Relaxed structures: Fm-3m LaMg3(111) on P-6m2 InSe(0001)

4 cells of LaMg3(111) on 7 of InSe(0001), with [1-10] along [5-4-10]; the film is strained by +0.8% and +0.8% in the plane and −0.1% along its normal. The learned potential PET-MAD placed the film on the substrate, for up to three pairs of terminations. DFT then relaxed up to 6 Å on each side of the interface, with the rest of the substrate held and the rest of the film rigid, and the same atoms of each slab alone.

The interface (56 In, 12 La, 36 Mg and 56 Se atoms), relaxed in r2SCAN+rVV10:
160
Lattice="-2.013 10.4598 0 -8.0519 -6.9732 0 0 0 57.6" pbc="T T F"
Se -8.047 -6.966 6.601
Se -6.034 -3.48 6.601
Se -8.047 0.007 6.601
Se -4.021 0.007 6.601
Se -6.034 3.493 6.601
Se -2.008 3.493 6.601
Se -4.021 6.98 6.601
In -8.047 -4.643 7.872
In -6.034 -1.156 7.872
In -2.008 -1.156 7.872
In -8.047 2.331 7.872
In -4.021 2.331 7.872
In -6.034 5.817 7.872
In -2.008 5.817 7.872
In -8.052 -4.649 10.662
In -6.039 -1.162 10.662
In -2.013 -1.162 10.662
In -8.052 2.324 10.662
In -4.026 2.324 10.662
In -6.039 5.811 10.662
In -2.013 5.811 10.662
Se -6.039 -3.487 11.929
Se -8.052 0 11.929
Se -4.026 0 11.929
Se 0 0 11.929
Se -6.039 3.487 11.929
Se -2.013 3.487 11.929
Se -4.026 6.973 11.929
Se -8.052 -2.324 15.051
Se -4.026 -2.324 15.051
Se -6.039 1.162 15.051
Se -2.013 1.162 15.051
Se -8.052 4.649 15.051
Se -4.026 4.649 15.051
Se -2.013 8.135 15.051
In -6.039 -3.487 16.319
In -8.052 0 16.319
In -4.026 0 16.319
In 0 0 16.319
In -6.039 3.487 16.319
In -2.013 3.487 16.319
In -4.026 6.973 16.319
In -6.039 -3.487 19.107
In -8.052 0 19.107
In -4.026 0 19.107
In 0 0 19.107
In -6.039 3.487 19.107
In -2.013 3.487 19.107
In -4.026 6.973 19.107
Se -8.052 -2.324 20.375
Se -4.026 -2.324 20.375
Se -6.039 1.162 20.375
Se -2.013 1.162 20.375
Se -8.052 4.649 20.375
Se -4.026 4.649 20.375
Se -2.013 8.135 20.375
Se -6.039 -3.487 23.497
Se -8.052 0 23.497
Se -4.026 0 23.497
Se 0 0 23.497
Se -6.039 3.487 23.497
Se -2.013 3.487 23.497
Se -4.026 6.973 23.497
In -8.052 -4.649 24.764
In -6.039 -1.162 24.764
In -2.013 -1.162 24.764
In -8.052 2.324 24.764
In -4.026 2.324 24.764
In -6.039 5.811 24.764
In -2.013 5.811 24.764
In -8.052 -4.649 27.552
In -6.039 -1.162 27.552
In -2.013 -1.162 27.552
In -8.052 2.324 27.552
In -4.026 2.324 27.552
In -6.039 5.811 27.552
In -2.013 5.811 27.552
Se -6.039 -3.487 28.82
Se -8.052 0 28.82
Se -4.026 0 28.82
Se 0 0 28.82
Se -6.039 3.487 28.82
Se -2.013 3.487 28.82
Se -4.026 6.973 28.82
Se -8.052 -2.324 31.942
Se -4.026 -2.324 31.942
Se -6.039 1.162 31.942
Se -2.013 1.162 31.942
Se -8.052 4.649 31.942
Se -4.026 4.649 31.942
Se -2.013 8.135 31.942
In -6.032 -3.441 33.187
In -8.079 -0.019 33.179
In -10.046 3.463 33.233
In -4.03 7.005 33.171
In -4.01 -0.014 33.295
In -6.021 3.471 33.256
In -1.981 3.473 33.308
In -7.986 3.538 35.453
In -1.631 0.9 35.658
In -5.047 1.14 35.788
In -6.093 -4.118 35.887
In -7.718 0.031 35.947
In -3.46 3.548 35.886
In -3.739 6.373 35.871
Se -7.76 -2.433 37.218
Se -5.892 6.883 37.45
Se -1.899 7.741 37.356
Se -6.933 3.468 38.076
Se -4.176 0.037 38.345
Se -0.278 1.107 38.276
Mg -5.616 -2.075 38.551
Mg -5.153 2.206 39.191
Se -3.226 3.979 39.199
Mg -2.404 6.377 39.597
La -8.963 2.359 39.723
Mg -2.044 0.288 39.818
La -8.38 -3.531 40.071
La -5.89 5.481 40.069
La -4.806 -0.348 41.212
Mg -4.092 8.133 41.643
Mg -8.055 -0.48 41.685
Mg -3.546 2.906 41.729
Mg -6.645 -5.725 41.943
Mg -6.553 2.286 42.75
Mg -5.67 -2.968 42.937
Mg -1.684 0.572 42.883
Mg -2.666 5.757 42.959
Mg -9.618 1.776 43.534
Mg -8.661 -3.475 43.647
Mg -5.642 5.222 43.666
Mg -4.615 0.047 44.239
La -7.637 -0.564 45.008
La -3.611 2.922 45.008
La -8.644 4.666 45.008
La -4.618 8.152 45.008
Mg -5.624 -2.888 46.079
Mg -1.598 0.598 46.079
Mg -6.63 2.342 46.079
Mg -2.604 5.828 46.079
Mg -8.643 -3.474 47.169
Mg -4.617 0.013 47.169
Mg -9.649 1.756 47.169
Mg -5.623 5.243 47.169
Mg -7.637 -0.566 48.153
Mg -3.611 2.92 48.153
Mg -8.643 4.663 48.153
Mg -4.617 8.15 48.153
La -5.622 -2.888 49.352
La -1.596 0.598 49.352
La -6.629 2.342 49.352
La -2.603 5.828 49.352
Mg -8.639 -3.471 50.494
Mg -4.613 0.016 50.494
Mg -9.645 1.759 50.494
Mg -5.619 5.246 50.494
Mg -7.633 -0.566 51.083
Mg -3.607 2.921 51.083
Mg -8.639 4.664 51.083
Mg -4.614 8.151 51.083

The strained slab of Fm-3m LaMg3(111) alone (12 La and 36 Mg atoms), relaxed in r2SCAN+rVV10:
48
Lattice="-2.013 10.4598 0 -8.0519 -6.9732 0 0 0 25.6" pbc="T T F"
Mg -3.97 2.903 6.658
La -7.711 2.09 7.46
Mg -5.75 -2.871 7.707
Mg -1.022 -0.306 7.939
Mg -2.429 6.793 7.943
La -0.883 3.403 8.321
La -4.636 0.158 8.472
La -5.622 5.13 8.482
Mg -6.744 -5.839 9.462
Mg -2.714 -2.336 9.487
Mg -7.743 -0.643 9.469
Mg -3.726 2.901 9.717
Mg -5.706 -2.929 10.733
Mg -1.778 0.655 10.734
Mg -6.618 2.332 10.682
Mg -2.747 5.692 10.755
Mg -1.684 8.684 10.778
Mg -8.716 -3.494 11.633
Mg -4.695 0.001 11.711
Mg -5.697 5.206 11.73
La -7.711 -0.595 12.784
La -3.685 2.891 12.784
La -8.717 4.634 12.784
La -4.691 8.121 12.784
Mg -5.697 -2.92 13.855
Mg -1.671 0.567 13.855
Mg -6.704 2.31 13.855
Mg -2.678 5.797 13.855
Mg -8.716 -3.505 14.945
Mg -4.69 -0.018 14.945
Mg -9.723 1.725 14.945
Mg -5.697 5.212 14.945
Mg -7.71 -0.598 15.93
Mg -3.684 2.889 15.93
Mg -8.717 4.632 15.93
Mg -4.691 8.119 15.93
La -5.696 -2.919 17.129
La -1.67 0.567 17.129
La -6.702 2.311 17.129
La -2.676 5.797 17.129
Mg -8.712 -3.502 18.271
Mg -4.686 -0.016 18.271
Mg -9.719 1.728 18.271
Mg -5.693 5.214 18.271
Mg -7.706 -0.597 18.859
Mg -3.68 2.89 18.859
Mg -8.713 4.633 18.859
Mg -4.687 8.12 18.859

The interface (56 In, 12 La, 36 Mg and 56 Se atoms), relaxed in r2SCAN+rVV10:
160
Lattice="-2.013 10.4598 0 -8.0519 -6.9732 0 0 0 60.48" pbc="T T F"
Se -8.047 -6.966 7.91
Se -6.034 -3.48 7.91
Se -8.047 0.007 7.91
Se -4.021 0.007 7.91
Se -6.034 3.493 7.91
Se -2.008 3.493 7.91
Se -4.021 6.98 7.91
In -8.047 -4.643 9.181
In -6.034 -1.156 9.181
In -2.008 -1.156 9.181
In -8.047 2.331 9.181
In -4.021 2.331 9.181
In -6.034 5.817 9.181
In -2.008 5.817 9.181
In -8.052 -4.649 11.971
In -6.039 -1.162 11.971
In -2.013 -1.162 11.971
In -8.052 2.324 11.971
In -4.026 2.324 11.971
In -6.039 5.811 11.971
In -2.013 5.811 11.971
Se -6.039 -3.487 13.239
Se -8.052 0 13.239
Se -4.026 0 13.239
Se 0 0 13.239
Se -6.039 3.487 13.239
Se -2.013 3.487 13.239
Se -4.026 6.973 13.239
Se -8.052 -2.324 16.36
Se -4.026 -2.324 16.36
Se -6.039 1.162 16.36
Se -2.013 1.162 16.36
Se -8.052 4.649 16.36
Se -4.026 4.649 16.36
Se -2.013 8.135 16.36
In -6.039 -3.487 17.628
In -8.052 0 17.628
In -4.026 0 17.628
In 0 0 17.628
In -6.039 3.487 17.628
In -2.013 3.487 17.628
In -4.026 6.973 17.628
In -6.039 -3.487 20.416
In -8.052 0 20.416
In -4.026 0 20.416
In 0 0 20.416
In -6.039 3.487 20.416
In -2.013 3.487 20.416
In -4.026 6.973 20.416
Se -8.052 -2.324 21.684
Se -4.026 -2.324 21.684
Se -6.039 1.162 21.684
Se -2.013 1.162 21.684
Se -8.052 4.649 21.684
Se -4.026 4.649 21.684
Se -2.013 8.135 21.684
Se -6.039 -3.487 24.806
Se -8.052 0 24.806
Se -4.026 0 24.806
Se 0 0 24.806
Se -6.039 3.487 24.806
Se -2.013 3.487 24.806
Se -4.026 6.973 24.806
In -8.052 -4.649 26.074
In -6.039 -1.162 26.074
In -2.013 -1.162 26.074
In -8.052 2.324 26.074
In -4.026 2.324 26.074
In -6.039 5.811 26.074
In -2.013 5.811 26.074
In -8.052 -4.649 28.862
In -6.039 -1.162 28.862
In -2.013 -1.162 28.862
In -8.052 2.324 28.862
In -4.026 2.324 28.862
In -6.039 5.811 28.862
In -2.013 5.811 28.862
Se -6.039 -3.487 30.129
Se -8.052 0 30.129
Se -4.026 0 30.129
Se 0 0 30.129
Se -6.039 3.487 30.129
Se -2.013 3.487 30.129
Se -4.026 6.973 30.129
Se -8.052 -2.324 33.251
Se -4.026 -2.324 33.251
Se -6.039 1.162 33.251
Se -2.013 1.162 33.251
Se -8.052 4.649 33.251
Se -4.026 4.649 33.251
Se -2.013 8.135 33.251
In -6.035 -3.49 34.492
In -8.051 0.006 34.499
In -4.027 0 34.502
In -0.002 -0.001 34.504
In -6.038 3.489 34.528
In -2.019 3.484 34.502
In -4.027 6.971 34.508
In -5.902 -3.577 37.284
In -3.966 -0.022 37.319
In -0.034 -0.002 37.321
In -8.027 0.169 37.298
In -2.151 3.453 37.306
In -3.959 7.001 37.326
In -6.005 3.482 37.357
Se -8.03 -2.318 38.327
Se -4.003 -2.359 38.739
Se -5.938 1.153 38.73
Se -8.059 4.582 38.71
Se -2.018 1.197 38.78
Se -4.058 4.714 38.773
Se -1.959 8.163 38.804
Mg -4.014 1.273 40.828
Mg -9.019 2.982 40.833
Mg -5.048 6.452 40.827
Mg -8.033 -2.248 40.912
Mg -5.009 -1.633 42.094
Mg -0.978 1.817 42.087
Mg -6.025 3.58 42.146
Mg -2.018 7.065 42.068
Mg -6.024 -4.554 42.444
Mg -7.049 0.655 42.423
Mg -2.996 4.133 42.413
Mg -2.002 -1.079 42.502
La -8.043 -2.237 43.994
La -4.032 1.259 43.993
La -9.031 2.999 43.996
La -5.015 6.459 43.992
Mg -5.011 -1.657 45.155
Mg -1.005 1.833 45.153
Mg -6.027 3.582 45.184
Mg -1.995 7.081 45.151
Mg -6.029 -4.565 46.205
Mg -2.003 -1.079 46.205
Mg -7.035 0.665 46.205
Mg -3.009 4.151 46.205
Mg -8.042 -2.242 47.288
Mg -4.016 1.245 47.288
Mg -9.048 2.988 47.288
Mg -5.022 6.475 47.288
La -5.024 -1.662 48.316
La -0.998 1.825 48.316
La -6.031 3.568 48.316
La -2.005 7.055 48.316
Mg -6.029 -4.564 49.41
Mg -2.003 -1.078 49.41
Mg -7.036 0.665 49.41
Mg -3.01 4.152 49.41
Mg -8.041 -2.239 50.526
Mg -4.015 1.248 50.526
Mg -9.047 2.991 50.526
Mg -5.021 6.477 50.526
Mg -5.018 -1.655 51.473
Mg -0.992 1.832 51.473
Mg -6.024 3.575 51.473
Mg -1.998 7.062 51.473
La -6.027 -4.561 52.596
La -2.001 -1.074 52.596
La -7.034 0.669 52.596
La -3.007 4.156 52.596

The strained slab of Fm-3m LaMg3(111) alone (12 La and 36 Mg atoms), relaxed in r2SCAN+rVV10:
48
Lattice="-2.013 10.4598 0 -8.0519 -6.9732 0 0 0 25.6" pbc="T T F"
Mg -8.039 -2.226 6.976
Mg -4.016 1.257 6.976
Mg -9.045 2.998 6.976
Mg -5.02 6.489 6.976
Mg -5.019 -1.641 8.146
Mg -0.992 1.845 8.146
Mg -6.025 3.588 8.146
Mg -1.999 7.074 8.146
Mg -6.03 -4.562 8.472
Mg -2.005 -1.076 8.473
Mg -7.037 0.668 8.484
Mg -3.011 4.154 8.475
La -8.043 -2.238 10.017
La -4.014 1.252 10.017
La -9.051 2.997 10.017
La -5.023 6.481 10.018
Mg -5.021 -1.645 11.194
Mg -0.995 1.841 11.195
Mg -6.027 3.583 11.193
Mg -2 7.072 11.193
Mg -6.029 -4.553 12.241
Mg -2.003 -1.066 12.241
Mg -7.035 0.677 12.241
Mg -3.009 4.164 12.241
Mg -8.041 -2.229 13.323
Mg -4.016 1.257 13.323
Mg -9.048 3 13.323
Mg -5.022 6.487 13.323
La -5.024 -1.65 14.352
La -0.998 1.837 14.352
La -6.031 3.58 14.352
La -2.005 7.067 14.352
Mg -6.029 -4.552 15.445
Mg -2.003 -1.066 15.445
Mg -7.036 0.678 15.445
Mg -3.01 4.164 15.445
Mg -8.041 -2.227 16.562
Mg -4.015 1.26 16.562
Mg -9.047 3.003 16.562
Mg -5.021 6.49 16.562
Mg -5.018 -1.642 17.508
Mg -0.992 1.844 17.508
Mg -6.024 3.587 17.508
Mg -1.998 7.074 17.508
La -6.027 -4.548 18.632
La -2.001 -1.062 18.632
La -7.033 0.682 18.632
La -3.007 4.168 18.632
